Relaxed structures: I41/amd Sn(101) on C2/m NbAs2(10-1)

3 cells of Sn(101) on 2 of NbAs2(10-1), with [10-1] along [010]; the film is strained by +2.4% and +0.1% in the plane and −1.0% along its normal. The learned potential PET-MAD placed the film on the substrate, for up to three pairs of terminations. DFT then relaxed up to 6 Å on each side of the interface, with the rest of the substrate held and the rest of the film rigid, and the same atoms of each slab alone.

The strained slab of I41/amd Sn(101) alone (Sn30), relaxed in r2SCAN+rVV10:
30
Lattice="-6.809 0 0 -3.4045 -8.7606 0 0 0 25.6" pbc="T T F"
Sn -5.162 -7.374 7.327
Sn -1.757 -4.454 7.327
Sn -5.162 -1.534 7.327
Sn -9.06 -7.386 7.622
Sn -5.656 -4.466 7.623
Sn -2.252 -1.546 7.623
Sn -6.942 -7.353 9.745
Sn -3.538 -4.433 9.745
Sn -6.942 -1.513 9.745
Sn -3.855 -7.359 10.35
Sn -7.26 -4.439 10.35
Sn -3.855 -1.518 10.35
Sn -8.437 -7.354 12.444
Sn -5.033 -4.434 12.444
Sn -1.628 -1.513 12.444
Sn -5.459 -7.354 13.151
Sn -2.054 -4.434 13.151
Sn -5.459 -1.514 13.151
Sn -3.231 -7.354 15.307
Sn -6.636 -4.434 15.307
Sn -3.231 -1.514 15.307
Sn -7.031 -7.354 15.871
Sn -3.627 -4.433 15.871
Sn -7.031 -1.513 15.871
Sn -4.79 -7.357 17.968
Sn -8.194 -4.437 17.968
Sn -4.79 -1.517 17.968
Sn -8.687 -7.356 18.435
Sn -5.282 -4.435 18.435
Sn -1.877 -1.515 18.435
